Relaxed structures: amorphous SiO2/HfO2 with an oxide layer of 75% Ti and 25% Sc

Each slab has the added oxide between SiO2 below and HfO2 above. Learned potentials melted, quenched and relaxed it. DFT then relaxed only its middle, for up to 12 steps.

A slab (Hf24O111Sc2Si24Ti6), relaxed in r2SCAN:
167
Lattice="10.5 0 0 0 10.5 0 0 0 29" pbc="T T F"
O 4.412 6.795 5.298
O 7.144 5.593 5.399
O 6.762 8.245 5.438
O 9.366 8.758 5.446
O 7.743 0.365 5.632
O 1.712 7.989 5.628
O 1.966 5.513 5.834
Si 6.051 6.814 5.813
O 9.973 4.476 5.88
Si 2.872 6.86 6.019
Si 7.913 9.271 6.027
O 7.751 3.126 6.177
Si 8.308 4.665 6.203
O 5.55 1.588 6.308
Si 0.274 8.526 6.266
Si 7.18 1.645 6.507
Si 0.908 4.649 6.74
O 0.64 10.018 6.757
O 3.124 0.401 6.858
O 1.903 3.441 7.263
Si 4.538 0.977 7.426
O 5.881 6.712 7.425
O 10.245 7.582 7.466
O 8.402 5.485 7.6
O 3.268 7.054 7.596
Si 1.796 0.036 7.728
O 7.734 9.245 7.675
O 4.245 4.676 7.801
O 7.498 1.3 8.085
O 0.429 5.288 8.172
Si 4.544 6.226 8.183
Si 3.195 3.532 8.275
Si 9.655 6.299 8.251
O 5.365 10.351 8.276
O 4.045 2.17 8.383
O 1.057 1.199 8.623
Si 6.973 10.341 8.634
O 2.264 9.379 8.774
O 4.374 7.069 9.585
O 2.712 4.122 9.704
O 9.355 6.775 9.722
Si 2.9 7.928 9.68
O 1.803 6.735 9.856
O 6.752 10.446 10.224
Ti 1.646 0.708 10.381
Si 2.037 5.295 10.647
O 3.811 0.546 10.71
Si 5.484 0.662 11.023
O 0.383 10.106 11.051
O 0.626 4.631 11.151
Si 8.929 7.147 11.217
O 3.058 8.553 11.185
O 1.153 2.124 11.254
O 5.827 2.212 11.273
O 8.68 8.754 11.338
O 7.591 6.309 11.448
O 2.917 5.564 11.943
Si 9.629 9.832 12.085
Si 0.559 3.37 12.151
O 10.13 6.864 12.286
O 5.91 4.501 12.408
Ti 3.732 9.778 12.366
O 5.456 10.343 12.42
O 8.842 0.673 12.459
Si 6.539 5.987 12.643
Si 5.881 2.944 12.732
O 9.551 3.137 12.659
O 5.353 7.037 12.66
O 2.254 0.151 13.123
Sc 3.545 6.794 13.33
Si 8.716 1.97 13.428
O 7.175 2.419 13.547
O 1.521 3.409 13.45
O 10.142 9.172 13.505
O 4.548 2.549 13.63
Si 0.1 7.58 13.666
O 1.686 7.847 13.899
O 7.428 5.905 13.986
O 3.841 8.884 13.978
Ti 3.097 3.51 14.319
Ti 2.022 9.725 14.64
O 3.409 5.232 14.655
O 9.285 1.67 14.894
O 10.086 6.754 14.926
Ti 8.432 6.087 15.464
O 5.113 7.031 15.461
O 3.338 0.156 15.696
O 5.9 0.153 15.653
O 0.852 0.352 15.83
O 5.525 3.858 15.803
Hf 4.795 9.009 15.874
O 3.076 2.919 16.049
Si 10.255 1.601 16.188
Hf 5.038 1.813 16.217
Ti 4.735 5.429 16.185
O 7.735 7.444 16.4
O 0.46 3.046 16.462
O 8.352 4.625 16.458
O 2.793 8.475 16.539
O 3.264 5.506 17.408
Hf 2.226 0.037 17.525
O 9.535 1.186 17.588
Hf 1.945 3.725 17.678
O 6.211 2.307 17.824
O 5.409 8.632 17.786
O 0.619 8.826 17.825
O 4.029 1.058 17.878
O 0.821 5.507 17.945
O 5.815 5.598 17.875
Sc 7.332 4.055 18.035
Hf 1.969 7.279 18.072
Hf 7.109 7.462 18.252
O 1.56 1.759 18.36
O 8.279 5.984 18.924
O 8.171 8.903 19.02
O 3.558 3.559 19.09
O 2.776 9.416 19.072
O 8.893 3.487 19.189
Hf 10.242 1.96 19.323
Hf 4.984 2.014 19.413
Hf 4.538 5.352 19.444
Hf 9.99 5.253 19.493
O 3.335 7.006 19.52
Hf 10.024 8.927 19.465
Hf 4.571 8.876 19.601
O 0.813 3.669 19.898
O 0.494 7.153 19.915
O 5.581 0.139 20.018
O 0.309 0.15 20.03
O 5.958 3.787 19.99
O 5.846 7.182 20.004
O 4.662 1.908 21.645
O 9.915 1.906 21.62
O 4.661 5.407 21.643
O 9.914 5.405 21.62
O 4.66 8.906 21.644
O 9.914 8.905 21.62
O 1.943 1.899 21.83
O 7.188 1.909 21.828
O 1.942 5.401 21.827
O 7.188 5.406 21.829
O 1.943 8.902 21.83
O 7.186 8.907 21.831
Hf 0.829 0.151 22.108
Hf 6.073 0.158 22.125
Hf 0.829 3.651 22.106
Hf 6.073 3.656 22.126
Hf 0.828 7.152 22.106
Hf 6.073 7.155 22.126
Hf 3.409 1.9 23.227
Hf 8.665 1.906 23.208
Hf 3.408 5.401 23.225
Hf 8.665 5.405 23.208
Hf 3.409 8.9 23.227
Hf 8.665 8.905 23.208
O 2.26 0.15 23.648
O 4.704 0.154 23.6
O 7.517 0.159 23.643
O 9.956 0.155 23.576
O 2.261 3.651 23.643
O 4.704 3.654 23.602
O 7.519 3.658 23.644
O 9.959 3.652 23.576
O 2.261 7.15 23.644
O 4.704 7.152 23.601
O 7.519 7.155 23.642
O 9.958 7.156 23.575

A slab (Hf24O111Sc2Si24Ti6), relaxed in r2SCAN:
167
Lattice="10.5 0 0 0 10.5 0 0 0 29" pbc="T T F"
O 4.008 6.889 5.311
O 0.987 2.714 5.448
O 1.86 5.415 5.437
O 1.375 8.033 5.494
O 0.278 0.039 5.641
O 5.607 4.732 5.681
O 6.736 7.254 5.695
O 9.162 8.438 5.848
Si 2.464 6.873 5.907
O 5.872 1.86 6.032
Si 5.41 6.345 6.005
Si 0.933 4.253 6.07
Si 0.179 8.973 6.147
O 9.908 4.815 6.175
Si 1.073 1.298 6.3
O 6.916 9.828 6.294
O 2.594 0.757 6.521
Si 6.163 3.413 6.498
O 7.766 3.491 6.517
Si 7.649 8.38 6.486
Si 6.219 0.589 7.029
Si 8.824 4.387 7.316
O 2.664 7.051 7.527
O 1.383 4.031 7.599
O 5.21 6.527 7.603
O 4.829 0.07 7.724
O 0.377 8.959 7.746
O 0.527 1.597 7.83
Si 3.307 0.58 7.976
O 5.564 3.476 7.999
O 8.032 5.595 7.996
O 7.292 1.156 8.141
O 7.77 8.082 8.096
Si 3.836 6.4 8.454
O 3.392 2.081 8.599
Si 0.557 3.048 8.578
O 9.531 3.603 8.556
O 3.46 4.846 8.577
Si 4.21 3.451 8.862
O 2.446 10.055 8.939
Si 8.28 6.841 8.979
Si 0.759 9.698 9.104
O 9.886 6.843 9.177
O 9.745 10.474 9.392
Si 8.164 0.549 9.458
O 3.81 7.029 9.914
O 1.132 3.156 10.063
O 7.16 9.927 10.15
O 0.946 8.623 10.309
O 4.815 3.428 10.381
O 7.644 6.875 10.471
Si 0.281 7.169 10.47
O 8.243 1.74 10.589
O 1.313 5.905 10.595
Si 1.197 4.316 11.215
O 7.271 4.125 11.44
Ti 3.375 6.053 11.438
Si 5.688 4.126 11.56
Si 6.685 9.627 11.685
O 2.664 4.358 11.845
O 5.092 5.619 11.829
O 9.89 7.198 11.804
Si 8.269 7.206 11.97
O 5.249 9.014 12.052
Si 8.183 1.404 12.175
O 10.449 4.159 12.172
O 7.803 8.688 12.382
O 6.814 0.566 12.458
O 9.562 0.601 12.457
O 3.038 7.243 12.735
Sc 8.658 4.415 12.861
O 5.326 3.299 12.976
O 7.961 6.19 13.15
O 1.99 0.626 13.306
O 8.001 2.497 13.399
Ti 4.512 8.018 13.453
Ti 0.274 0.391 13.755
Ti 6.256 2.575 14.276
O 5.412 6.92 14.521
O 3.195 4.877 14.56
Hf 3.416 0.488 14.674
O 3.807 9.134 14.691
O 10.351 9.5 14.843
O 10.336 1.769 14.881
O 5.185 1.339 14.958
O 9.249 4.417 15.136
O 0.68 6.286 15.06
Si 1.937 5.331 15.407
Sc 4.871 5.401 15.513
O 7.844 10.366 15.488
O 6.347 3.88 15.598
O 8.727 7.653 15.661
Si 9.011 9.256 15.724
Ti 10.012 2.983 16.049
Ti 9.548 6.088 15.99
O 1.234 3.977 16.117
O 2.37 0.766 16.25
O 2.68 5.972 16.744
O 8.516 2.494 17.156
O 9.203 9.623 17.324
Hf 7.462 0.488 17.389
O 8.388 5.477 17.429
O 5.467 5.425 17.53
Hf 6.965 4.01 17.732
O 0.267 5.996 17.719
O 6.134 9.614 17.688
O 6.077 2.117 17.822
O 0.444 2.356 17.8
O 1.196 9.263 18.025
Hf 1.904 0.737 18.136
Hf 1.727 4.178 18.152
Hf 1.901 7.363 18.19
O 3.003 2.701 18.487
O 3.751 7.844 18.624
O 3.615 0.282 19.01
O 8.57 0.574 19.191
O 2.751 5.546 19.2
Hf 9.879 9.281 19.247
Hf 4.766 2.091 19.341
Hf 9.429 5.851 19.303
Hf 4.7 5.976 19.304
O 8.724 7.664 19.338
Hf 5.069 9.285 19.261
Hf 9.569 2.318 19.358
O 8.344 3.962 19.42
O 5.622 4.039 19.677
O 0.465 4.083 19.741
O 0.587 0.643 19.796
O 0.709 7.501 19.824
O 5.934 0.559 19.934
O 5.901 7.498 19.878
O 4.655 2.298 21.471
O 9.905 2.301 21.46
O 4.655 5.797 21.471
O 9.909 5.803 21.457
O 4.651 9.305 21.471
O 9.905 9.312 21.457
O 1.937 2.303 21.662
O 7.183 2.3 21.665
O 1.937 5.8 21.659
O 7.183 5.803 21.657
O 1.934 9.304 21.664
O 7.181 9.303 21.658
Hf 0.82 0.554 21.945
Hf 0.822 4.05 21.942
Hf 0.824 7.552 21.94
Hf 6.066 0.551 21.954
Hf 6.07 4.05 21.951
Hf 6.069 7.551 21.952
Hf 8.66 2.3 23.047
Hf 8.659 5.803 23.042
Hf 8.658 9.303 23.043
Hf 3.406 2.299 23.057
Hf 3.406 5.797 23.055
Hf 3.405 9.301 23.058
O 4.702 0.55 23.433
O 9.954 0.554 23.42
O 4.703 4.047 23.427
O 9.954 4.053 23.413
O 4.704 7.55 23.427
O 9.956 7.555 23.41
O 7.513 0.549 23.476
O 2.259 0.552 23.478
O 2.258 4.051 23.478
O 7.514 4.055 23.473
O 2.261 7.549 23.473
O 7.515 7.553 23.471

A slab (Hf24O111Sc2Si24Ti6), relaxed in r2SCAN:
167
Lattice="10.5 0 0 0 10.5 0 0 0 29" pbc="T T F"
O 7.545 0.778 5.238
O 10.329 0.141 5.354
O 1.851 8.677 5.466
O 4.796 1.503 5.582
O 2.276 0.732 5.732
O 2.401 5.958 5.684
O 6.737 3.185 5.75
Si 8.825 0.057 5.966
Si 6.364 1.635 5.995
O 4.416 7.71 5.967
O 8.548 8.969 5.961
Si 2.773 7.508 6.119
Si 1.202 10.078 6.059
O 2.776 3.269 6.242
O 6.147 5.694 6.162
Si 3.366 1.736 6.349
O 0.393 4.509 6.698
Si 2.027 4.667 6.652
Si 6.69 4.343 6.862
O 9.346 6.672 6.903
Si 5.548 6.995 6.923
Si 8.456 7.984 7.227
O 8.212 4.478 7.405
O 6.854 7.806 7.435
O 8.913 0.657 7.499
Si 9.656 5.201 7.513
O 6.475 1.238 7.577
O 0.888 9.844 7.65
O 2.497 7.604 7.719
O 3.584 1.217 7.864
O 5.593 3.934 8.005
O 2.55 5.073 8.14
O 4.798 6.534 8.284
O 9.142 8.653 8.532
Si 7.773 1.135 8.561
Si 3.217 6.475 8.63
Si 0.05 9.358 8.952
O 10.115 5.268 9.061
Si 3.761 0.994 9.443
O 8.232 2.414 9.425
Si 5.27 3.527 9.554
O 7.288 10.473 9.607
O 5.116 1.892 9.799
O 3.619 9.898 9.803
O 1.187 8.64 9.855
O 3.163 7.101 10.116
O 9.912 10.316 10.131
O 3.877 4.105 10.157
O 2.588 1.766 10.263
O 6.539 4.192 10.314
Si 2.707 8.647 10.419
Si 10.466 4.914 10.588
Si 7.849 3.339 10.725
O 1.259 3.974 10.688
Si 2.683 3.264 10.936
Ti 8.323 9.732 10.878
O 9.138 4.193 11.167
O 0.262 6.262 11.432
O 7.862 8.029 11.537
O 7.362 2.558 12.015
O 2.827 8.76 12.027
O 7.972 0.132 12.374
O 3.045 3.062 12.48
O 5.41 0.918 12.884
Si 6.964 1.292 12.916
Si 0.089 6.79 12.947
Si 7.706 7.41 13.025
O 0.495 8.358 13.064
O 6.542 6.266 13.278
Si 1.909 9.164 13.308
Sc 3.587 1.451 13.381
O 9.064 6.611 13.413
O 2 0.258 13.455
O 0.923 5.786 13.949
O 7.47 8.538 14.173
O 7.438 1.768 14.408
O 4.155 4.996 14.583
O 2.429 8.567 14.731
Ti 5.717 5.861 14.829
O 4.305 2.015 15.336
O 4.889 7.483 15.311
Ti 0.731 4.978 15.524
O 1.834 3.225 15.649
O 9.78 3.52 15.65
O 6.274 4.191 15.726
Hf 7.825 2.977 15.834
Sc 6.646 8.538 15.837
O 5.038 9.922 15.805
Hf 3.707 3.895 16.087
Hf 3.484 8.562 16.309
O 2.332 5.52 16.537
O 10.111 5.998 16.473
O 6.814 6.617 16.516
Ti 4.921 0.987 16.692
O 9.17 1.205 16.659
Hf 0.516 2.144 16.79
O 1.899 0.649 16.915
O 6.723 1.474 17.054
Si 8.043 0.635 17.68
O 7.679 9.544 17.653
O 3.86 2.209 17.826
O 1.987 8.211 17.75
O 4.373 7.297 17.915
O 0.69 3.887 18.001
O 7.894 4.102 17.961
O 4.433 4.732 17.991
O 4.102 10.127 18.043
Hf 9.6 5.404 18.271
Hf 6.222 5.947 18.285
Hf 2.647 6.123 18.45
Ti 2.594 0.821 18.613
O 0.698 1.596 18.849
O 8.239 6.754 18.849
O 8.388 1.25 19.115
O 0.605 6.484 19.095
Hf 4.398 3.283 19.582
Hf 1.043 8.393 19.575
Hf 7.763 8.606 19.598
Hf 4.413 8.658 19.573
O 5.917 2.097 19.701
Hf 7.648 3.017 19.694
Ti 1.04 3.196 19.737
O 6.041 7.373 19.677
O 9.693 9.245 19.913
O 2.709 2.126 20.019
O 2.54 4.592 19.951
O 6.151 4.615 20.025
O 2.501 9.919 19.992
O 9.68 4.133 20.055
O 2.845 7.371 20.074
O 6.137 9.777 20.107
O 0.885 3.369 21.726
O 4.387 3.369 21.723
O 7.889 3.371 21.721
O 0.879 8.62 21.718
O 4.388 8.619 21.718
O 7.898 8.621 21.718
O 0.886 0.647 21.913
O 4.387 0.644 21.914
O 7.889 0.647 21.91
O 0.884 5.895 21.914
O 4.385 5.894 21.915
O 7.886 5.897 21.91
Hf 2.633 4.78 22.208
Hf 6.136 4.78 22.205
Hf 9.634 4.778 22.206
Hf 2.634 10.033 22.201
Hf 6.139 10.032 22.2
Hf 9.637 10.028 22.203
Hf 0.886 2.113 23.308
Hf 4.387 2.116 23.305
Hf 7.889 2.114 23.303
Hf 0.883 7.367 23.302
Hf 4.386 7.366 23.302
Hf 7.888 7.366 23.301
O 2.636 0.967 23.729
O 6.138 0.967 23.728
O 9.636 0.963 23.731
O 2.636 3.409 23.681
O 6.138 3.408 23.676
O 9.632 3.406 23.68
O 2.635 6.22 23.73
O 6.136 6.219 23.728
O 9.633 6.215 23.73
O 2.632 8.659 23.67
O 6.139 8.659 23.67
O 9.637 8.658 23.681

A slab (Hf24O111Sc2Si24Ti6), relaxed in r2SCAN:
167
Lattice="10.5 0 0 0 10.5 0 0 0 29" pbc="T T F"
O 3.939 5.173 5.434
O 6.318 6.711 5.411
O 8.316 8.392 5.589
O 9.181 1.003 5.731
O 1.421 1.264 5.665
O 1.202 4.577 5.729
O 3.978 0.631 5.865
O 8.992 4.563 5.927
O 10.44 6.802 5.937
O 5.67 9.144 5.897
O 0.269 9.429 5.865
O 6.534 1.057 6.089
Si 5.37 5.598 6.102
Si 0.126 0.5 6.248
Si 6.825 8.054 6.172
O 6.305 4.277 6.259
Si 2.709 4.539 6.321
Si 9.786 8.22 6.295
Si 10.389 5.257 6.41
Si 5.329 0.082 6.54
Si 2.78 1.459 6.534
O 3.137 3.019 6.618
Si 7.97 1.132 6.812
Si 7.769 4.099 6.917
O 8.038 2.604 7.447
O 4.993 6.322 7.503
O 2.613 5.385 7.705
O 7.034 8.044 7.801
O 0.086 0.824 7.86
O 9.595 8.329 7.911
O 8.042 10.459 7.924
O 2.591 0.856 8.035
O 10.423 5.112 8.044
O 5.168 0.045 8.163
O 7.86 4.992 8.267
Si 3.793 6.082 8.546
Si 8.206 8.943 8.489
Si 1.27 0.757 8.961
Si 9.235 4.966 9.136
O 3.591 7.448 9.352
O 4.179 4.83 9.545
Si 5.105 0.545 9.706
O 1.068 2.061 9.887
O 4.475 2.06 9.871
O 1.097 9.96 9.887
O 9.445 3.607 9.963
O 8.217 9.158 10.093
O 9.094 6.187 10.189
O 6.57 0.659 10.399
O 4.276 9.851 10.438
Si 4.579 3.582 10.472
O 9.182 1.133 10.749
Si 10.217 2.406 10.72
Si 3.804 8.314 10.727
Si 7.979 0.052 10.917
O 6.138 3.86 10.876
O 2.344 8.351 11.406
Si 1.253 9.532 11.456
O 3.598 3.687 11.805
Si 9.067 6.158 11.796
O 4.796 7.566 11.762
O 1.929 0.311 12.228
O 0.203 2.84 12.189
Si 6.818 4.092 12.32
O 8.385 4.685 12.298
O 0.113 5.929 12.282
O 10.468 9.075 12.277
O 8.297 7.311 12.537
O 7.861 10.253 12.544
O 6.994 2.623 12.959
O 5.998 5.183 13.132
Ti 2.74 3.612 13.399
Hf 4.615 6.537 13.426
O 2.597 6.566 13.369
Si 1.068 6.199 13.589
Sc 9.813 3.732 13.666
Sc 9.106 8.683 13.653
Si 2.277 0.412 13.793
Ti 7.56 1.129 13.848
O 2.762 1.961 14.067
O 1.192 4.595 14.081
O 3.432 9.849 14.188
O 9.086 2.065 14.404
O 3.905 4.452 14.5
O 0.113 7.08 14.574
O 0.913 0.191 14.674
O 6.279 0.898 15.048
O 5.324 7.516 14.96
O 8.63 10.33 15.195
O 8.186 7.606 15.359
O 9.136 4.658 15.473
Ti 10.142 0.992 15.672
Ti 3.944 9.135 15.811
O 0.518 2.691 15.957
O 6.376 3.538 16.046
Ti 9.427 6.347 16.036
O 3.004 7.661 16.262
Hf 4.502 4.022 16.365
Hf 6.603 7.47 16.628
Hf 7.17 0.284 16.742
O 5.624 9.312 16.691
O 3.027 10.28 16.846
O 2.612 4.685 17.137
O 0.428 5.927 17.13
O 8.479 1.863 17.219
Hf 7.92 3.924 17.176
Ti 0.838 3.991 17.173
O 5.182 5.761 17.157
O 8.005 6.002 17.29
O 10.474 0.286 17.407
O 4.22 2.348 17.538
O 7.965 9.113 17.588
Hf 2.354 6.702 17.784
Hf 2.621 1.013 18.285
O 9.74 3.783 18.346
O 1.448 2.674 18.382
O 1.232 8.078 18.587
O 6.465 0.591 18.709
Hf 10.094 1.806 18.828
O 6.679 3.888 18.832
O 6.27 7.528 18.881
Hf 10.405 9.305 19.126
Hf 5.36 2.304 19.234
Hf 5.315 5.712 19.217
O 3.666 6.838 19.314
Hf 7.178 9.191 19.439
O 1.124 0.428 19.54
O 8.919 0.364 19.708
O 3.945 0.801 19.689
O 4.213 4.025 19.694
O 8.901 8.031 19.716
O 5.181 2.296 21.306
O 10.43 2.295 21.304
O 5.181 5.801 21.305
O 10.431 5.804 21.301
O 5.181 9.302 21.305
O 10.432 9.302 21.303
O 2.653 2.305 21.499
O 7.903 2.306 21.499
O 2.654 5.804 21.5
O 7.902 5.805 21.498
O 2.653 9.304 21.498
O 7.905 9.303 21.499
Hf 3.769 0.554 21.788
Hf 9.019 0.555 21.786
Hf 3.768 4.055 21.792
Hf 9.017 4.056 21.788
Hf 3.768 7.556 21.789
Hf 9.019 7.555 21.786
Hf 1.183 2.302 22.888
Hf 6.433 2.302 22.89
Hf 1.182 5.804 22.887
Hf 6.434 5.804 22.89
Hf 1.183 9.303 22.888
Hf 6.435 9.303 22.889
O 2.33 0.554 23.312
O 5.141 0.555 23.261
O 7.582 0.553 23.312
O 10.389 0.554 23.26
O 2.331 4.054 23.316
O 5.14 4.054 23.263
O 7.581 4.055 23.315
O 10.39 4.056 23.257
O 2.331 7.553 23.313
O 5.14 7.558 23.261
O 7.582 7.552 23.314
O 10.389 7.556 23.26

A slab (Hf24O111Sc2Si24Ti6), relaxed in r2SCAN:
167
Lattice="10.5 0 0 0 10.5 0 0 0 29" pbc="T T F"
O 1.486 5.811 5.221
O 1.448 0.438 5.515
O 2.027 2.975 5.477
O 0.643 8.482 5.578
O 9.312 0.175 5.896
O 3.98 1.221 5.893
Si 1.259 4.335 5.935
O 10.128 4.132 5.974
O 6.756 0.891 6.058
Si 1.515 7.2 6.13
O 5.111 9.277 6.139
Si 0.287 9.986 6.137
Si 2.407 1.551 6.211
O 3.102 7.544 6.344
Si 5.26 0.381 6.463
Si 8.188 0.898 6.87
Si 4.492 8.036 7.022
O 8.543 2.497 7.197
Si 9.067 4.085 7.23
O 7.865 5.227 7.151
O 5.612 6.841 7.218
O 1.867 4.511 7.438
O 0.76 6.857 7.537
O 2.063 1.444 7.841
O 0.387 9.993 7.76
Si 6.961 6.324 8.016
O 5.217 0.581 8.064
O 8.077 10.421 8.215
Si 0.943 5.465 8.358
O 7.754 7.709 8.449
O 10.018 4.666 8.481
O 4.125 8.691 8.479
Si 0.948 0.635 8.762
Si 7.767 9.162 9.205
Si 4.861 9.972 9.172
O 0.055 1.836 9.382
O 6.477 5.645 9.418
O 1.463 5.859 9.774
O 6.265 9.406 9.755
O 1.523 10.317 10.028
O 8.811 9.16 10.435
O 8.303 2.222 10.499
O 3.99 10.242 10.514
Si 9.895 2.465 10.741
O 6.033 3.447 10.825
Si 6.451 5.015 10.89
O 2.481 7.964 10.932
Si 2.53 9.559 11.018
O 10.269 4.035 11.072
Si 2.153 6.391 11.105
O 3.422 5.443 11.262
O 9.656 6.907 11.398
Si 7.011 2.308 11.478
O 6.137 0.982 11.645
O 7.918 5.047 11.621
Si 9.431 8.496 11.802
Si 10.196 5.448 11.928
O 10.351 1.586 12.011
O 5.657 5.717 12.102
O 1.196 5.936 12.332
O 0.219 9.332 12.319
O 2.727 10.132 12.534
Ti 4.75 0.239 12.627
Si 4.165 5.507 12.706
O 7.631 2.859 12.914
O 8.298 8.474 12.999
Ti 0.933 0.604 13.067
Si 8.007 4.409 13.138
O 2.179 2.009 13.314
O 9.549 4.954 13.405
O 3.79 6.89 13.446
O 5.476 9.314 13.518
O 3.874 4.156 13.565
O 4.761 1.324 13.959
O 7.756 0.473 14.086
Si 2.787 3.14 14.286
O 7.032 4.954 14.27
Ti 7.303 9.286 14.288
O 0.149 0.619 14.664
O 1.494 4.114 14.658
O 6.427 7.445 15.048
Hf 4.405 7.954 14.985
O 9.371 3.186 15.366
Hf 8.943 1.283 15.453
Ti 0.015 4.609 15.46
Si 7.129 6.027 15.453
O 3.264 2.544 15.735
O 8.73 6.248 15.786
O 0.729 6.46 15.828
O 8.771 9.198 15.765
Sc 4.999 1.024 15.901
O 3.493 9.525 15.953
O 3.685 6.569 16.104
Ti 9.919 7.787 16.247
O 6.335 9.937 16.166
O 6.972 2.089 16.463
O 6.431 5.513 16.794
O 0.716 4.241 17.204
Hf 2.199 6.093 17.306
O 0.71 8.569 17.292
O 9.023 0.909 17.529
O 1.253 0.85 17.632
Sc 2.275 2.625 17.638
O 3.901 0.98 17.714
Hf 7.642 9.581 17.684
Hf 2.527 9.763 17.756
O 3.283 4.447 17.856
O 8.924 7.737 17.874
Ti 7.599 2.45 18.122
O 8.474 4.247 18.063
O 3.06 7.81 18.203
Hf 7.542 6.16 18.331
O 6.417 8.112 18.367
O 6.75 0.544 18.749
O 6.022 2.942 18.963
O 0.794 6.189 18.954
Hf 10.382 0.892 19.227
Hf 10.191 4.358 19.195
O 0.882 2.72 19.311
Hf 4.966 1.057 19.398
Hf 4.601 4.382 19.352
Hf 4.697 7.687 19.37
Hf 10.432 8.047 19.359
O 5.983 5.9 19.48
O 8.985 9.613 19.646
O 1.12 9.661 19.565
O 8.879 2.427 19.745
O 4.01 9.679 19.651
O 3.629 2.598 19.828
O 3.552 6.067 19.907
O 8.91 6.085 19.864
O 10.078 0.855 21.442
O 10.079 4.352 21.446
O 10.082 7.849 21.447
O 4.831 0.845 21.454
O 4.835 4.348 21.452
O 4.835 7.84 21.457
O 2.304 0.84 21.638
O 7.55 0.855 21.646
O 2.304 4.34 21.64
O 2.308 7.839 21.645
O 7.553 7.852 21.649
O 7.553 4.357 21.651
Hf 3.421 2.592 21.931
Hf 8.666 2.605 21.931
Hf 3.422 6.088 21.935
Hf 8.668 6.104 21.935
Hf 3.421 9.591 21.936
Hf 8.665 9.604 21.929
Hf 0.831 0.843 23.026
Hf 6.082 0.85 23.04
Hf 0.832 4.341 23.029
Hf 6.081 4.35 23.042
Hf 0.833 7.841 23.031
Hf 6.084 7.848 23.044
O 4.788 2.6 23.409
O 10.038 2.6 23.402
O 4.785 6.092 23.417
O 10.036 6.098 23.408
O 4.785 9.597 23.415
O 10.035 9.604 23.4
O 1.98 2.589 23.453
O 7.231 2.602 23.462
O 1.977 6.088 23.454
O 7.23 6.104 23.468
O 1.976 9.59 23.454
O 7.228 9.602 23.459
